Relaxed crystal structures

Mo2N (I41/amd), relaxed in PBEsol:
{"group": "I4_1/amd", "origin": 2, "cell": {"a": 4.213, "c": 7.956}, "sites": [["Mo", "8e", 0, 0.25, 0.1355], ["N", "4a", 0, 0.75, 0.125]]}

Nb5N6 (P63/mcm), relaxed in r2SCAN:
{"group": "P6_3/mcm", "cell": {"a": 5.21, "c": 10.405}, "sites": [["Nb", "4d", "1/3", "2/3", 0], ["Nb", "6g", 0.3244, 0, 0.25], ["N", "12k", 0.3414, 0, 0.6221]]}
